Relaxed structures: Fm-3m Pt(111) on Imma BaAg2(121)

17 cells of Pt(111) on 2 of BaAg2(121), with [3-41] along [10-1]; the film is strained by +3.7% and −4.0% in the plane and +0.2% along its normal. The learned potential PET-MAD placed the film on the substrate, for up to three pairs of terminations. DFT then relaxed up to 6 Å on each side of the interface, with the rest of the substrate held and the rest of the film rigid, and the same atoms of each slab alone.

The interface (Ag32Ba16Pt102), relaxed in r2SCAN+rVV10:
150
Lattice="-3.6076 9.0197 0 -12.5775 0 0 0 0 38.4" pbc="T T F"
Ag -14.923 6.734 7.646
Ag -8.634 6.734 7.646
Ba -10.215 3.676 7.819
Ba -3.927 3.676 7.819
Ba -11.737 7.909 8.031
Ba -5.448 7.909 8.031
Ag -7.168 2.125 8.097
Ag -0.879 2.125 8.097
Ag -11.254 0.433 8.328
Ag -4.965 0.433 8.328
Ag -13.389 4.783 8.894
Ag -7.1 4.783 8.894
Ag -9.15 1.31 10.1
Ag -2.861 1.31 10.1
Ag -11.42 5.629 10.714
Ag -5.132 5.629 10.714
Ba -14.586 7.283 10.897
Ba -8.298 7.283 10.897
Ba -12.295 2.323 11.125
Ba -6.006 2.323 11.125
Ag -9.092 3.997 11.073
Ag -2.803 3.997 11.073
Ag -11.466 8.304 11.698
Ag -5.178 8.304 11.698
Ag -7.201 4.748 13.114
Ag -13.487 4.775 13.077
Ag -12.251 0.045 13.69
Ba -2.771 1.78 13.744
Ag -6.031 0.03 13.796
Ba -9.002 1.761 13.796
Ba -10.378 5.746 13.931
Ba -4.113 5.755 13.921
Ag -13.35 7.507 14.002
Ag -7.152 7.477 14.027
Ag -12.204 2.742 14.76
Ag -5.89 2.732 14.852
Ag -5.194 8.45 15.882
Ag -11.511 8.279 16.186
Ba -13.488 5.263 16.647
Ba -7.15 5.175 16.748
Ba -11.06 0.13 16.819
Ba -4.722 0.175 16.905
Ag -10.321 3.291 16.893
Ag -7.751 1.881 17.047
Ag -1.403 2.055 16.966
Ag -3.941 3.537 16.956
Ag -10.421 6.011 17.207
Ag -4.035 6.352 17.176
Pt -11.96 2.762 19.183
Pt -12.517 8.066 19.16
Pt -9.337 1.728 19.303
Pt -2.007 3.817 19.255
Pt -14.838 6.51 19.335
Pt -6.713 0.673 19.379
Pt -4.329 2.227 19.394
Pt -6.944 3.309 19.356
Pt -9.586 4.399 19.354
Pt -4.65 4.87 19.386
Pt -12.215 5.424 19.424
Pt -4.934 7.557 19.431
Pt -1.673 1.163 19.466
Pt -7.254 5.978 19.548
Pt -9.818 7.11 19.512
Pt -11.616 0.124 19.59
Pt -7.495 8.601 19.611
Pt -10.373 2.923 21.63
Pt -12.999 3.985 21.641
Pt -9.918 0.283 21.684
Pt -5.072 0.826 21.728
Pt -12.627 1.367 21.745
Pt -7.708 1.891 21.701
Pt -2.744 2.387 21.71
Pt -5.388 3.469 21.697
Pt -8.033 4.514 21.719
Pt -2.995 5.031 21.654
Pt -10.63 5.579 21.726
Pt -13.252 6.657 21.658
Pt -10.965 8.248 21.699
Pt -5.603 6.11 21.751
Pt -8.294 7.185 21.824
Pt -3.287 7.685 21.762
Pt -5.895 8.77 21.806
Pt -3.735 3.63 23.948
Pt -11.364 4.15 23.944
Pt -13.979 5.222 23.95
Pt -8.359 0.454 23.965
Pt -3.41 0.976 23.982
Pt -10.995 1.512 23.96
Pt -6.063 2.049 23.967
Pt -1.094 2.574 23.954
Pt -8.721 3.104 23.958
Pt -6.384 4.69 23.967
Pt -9.03 5.75 23.993
Pt -4.014 6.278 23.976
Pt -11.655 6.814 23.962
Pt -6.663 7.342 24
Pt -14.254 7.881 23.962
Pt -9.339 8.418 23.995
Pt -4.324 8.94 24.012
Pt -11.697 0.087 26.207
Pt -6.731 0.618 26.207
Pt -1.764 1.149 26.207
Pt -9.375 1.679 26.207
Pt -4.408 2.21 26.207
Pt -12.019 2.74 26.207
Pt -7.052 3.271 26.207
Pt -2.085 3.801 26.207
Pt -9.696 4.332 26.207
Pt -4.729 4.863 26.207
Pt -12.34 5.393 26.207
Pt -7.373 5.924 26.207
Pt -14.984 6.454 26.207
Pt -10.017 6.985 26.207
Pt -5.05 7.516 26.207
Pt -12.661 8.046 26.207
Pt -7.694 8.577 26.207
Pt -10.055 0.254 28.456
Pt -5.088 0.784 28.456
Pt -12.699 1.315 28.456
Pt -7.732 1.846 28.456
Pt -2.765 2.376 28.456
Pt -10.376 2.907 28.456
Pt -5.409 3.437 28.456
Pt -13.02 3.968 28.456
Pt -8.053 4.498 28.456
Pt -3.087 5.029 28.456
Pt -10.697 5.56 28.456
Pt -5.731 6.09 28.456
Pt -13.341 6.621 28.456
Pt -8.374 7.151 28.456
Pt -3.408 7.682 28.456
Pt -11.019 8.213 28.456
Pt -6.052 8.743 28.456
Pt -8.403 0.425 30.746
Pt -3.436 0.955 30.746
Pt -11.047 1.486 30.746
Pt -6.08 2.017 30.746
Pt -1.113 2.547 30.746
Pt -8.724 3.078 30.746
Pt -3.757 3.608 30.746
Pt -11.368 4.139 30.746
Pt -6.401 4.67 30.746
Pt -14.012 5.2 30.746
Pt -9.045 5.731 30.746
Pt -4.079 6.261 30.746
Pt -11.689 6.792 30.746
Pt -6.723 7.322 30.746
Pt -14.333 7.853 30.746
Pt -9.367 8.383 30.746
Pt -4.4 8.914 30.746

The strained slab of Fm-3m Pt(111) alone (Pt102), relaxed in r2SCAN+rVV10:
102
Lattice="-3.6076 9.0197 0 -12.5775 0 0 0 0 25.6" pbc="T T F"
Pt -11.554 0.131 7.173
Pt -6.585 0.66 7.173
Pt -1.621 1.191 7.173
Pt -9.229 1.722 7.174
Pt -4.263 2.252 7.173
Pt -11.876 2.783 7.174
Pt -6.906 3.313 7.174
Pt -1.942 3.844 7.173
Pt -9.552 4.374 7.175
Pt -4.583 4.905 7.174
Pt -12.196 5.436 7.174
Pt -7.227 5.966 7.175
Pt -14.839 6.497 7.173
Pt -9.872 7.027 7.174
Pt -4.905 7.558 7.173
Pt -12.517 8.089 7.174
Pt -7.55 8.619 7.173
Pt -9.95 0.266 9.45
Pt -4.982 0.796 9.451
Pt -12.594 1.327 9.451
Pt -7.627 1.857 9.451
Pt -2.659 2.388 9.451
Pt -10.27 2.918 9.451
Pt -5.302 3.449 9.451
Pt -12.913 3.98 9.451
Pt -7.946 4.51 9.451
Pt -2.978 5.041 9.452
Pt -10.59 5.572 9.451
Pt -5.622 6.102 9.451
Pt -13.234 6.633 9.451
Pt -8.268 7.163 9.451
Pt -3.301 7.694 9.451
Pt -10.912 8.225 9.451
Pt -5.946 8.755 9.45
Pt -8.346 0.429 11.688
Pt -3.379 0.96 11.688
Pt -10.989 1.49 11.688
Pt -6.023 2.021 11.688
Pt -1.055 2.551 11.688
Pt -8.666 3.082 11.688
Pt -3.699 3.612 11.689
Pt -11.309 4.143 11.689
Pt -6.343 4.674 11.688
Pt -13.953 5.204 11.689
Pt -8.987 5.735 11.688
Pt -4.02 6.265 11.689
Pt -11.631 6.796 11.688
Pt -6.664 7.326 11.688
Pt -14.275 7.857 11.688
Pt -9.309 8.388 11.688
Pt -4.342 8.918 11.688
Pt -11.684 0.072 13.923
Pt -6.717 0.602 13.923
Pt -1.75 1.133 13.923
Pt -9.361 1.663 13.923
Pt -4.394 2.194 13.923
Pt -12.005 2.724 13.923
Pt -7.038 3.255 13.923
Pt -2.072 3.786 13.923
Pt -9.682 4.316 13.923
Pt -4.716 4.847 13.923
Pt -12.326 5.377 13.923
Pt -7.36 5.908 13.923
Pt -14.97 6.439 13.923
Pt -10.004 6.969 13.923
Pt -5.037 7.5 13.923
Pt -12.648 8.03 13.923
Pt -7.681 8.561 13.923
Pt -10.041 0.238 16.172
Pt -5.075 0.769 16.172
Pt -12.685 1.299 16.172
Pt -7.719 1.83 16.172
Pt -2.752 2.36 16.172
Pt -10.363 2.891 16.172
Pt -5.396 3.422 16.172
Pt -13.007 3.952 16.172
Pt -8.04 4.483 16.172
Pt -3.073 5.013 16.172
Pt -10.684 5.544 16.172
Pt -5.717 6.074 16.172
Pt -13.328 6.605 16.172
Pt -8.361 7.136 16.172
Pt -3.394 7.666 16.172
Pt -11.005 8.197 16.172
Pt -6.038 8.727 16.172
Pt -8.389 0.409 18.462
Pt -3.423 0.94 18.462
Pt -11.033 1.47 18.462
Pt -6.067 2.001 18.462
Pt -1.1 2.531 18.462
Pt -8.711 3.062 18.462
Pt -3.744 3.593 18.462
Pt -11.355 4.123 18.462
Pt -6.388 4.654 18.462
Pt -13.999 5.184 18.462
Pt -9.032 5.715 18.462
Pt -4.065 6.245 18.462
Pt -11.676 6.776 18.462
Pt -6.709 7.307 18.462
Pt -14.32 7.837 18.462
Pt -9.353 8.368 18.462
Pt -4.386 8.898 18.462
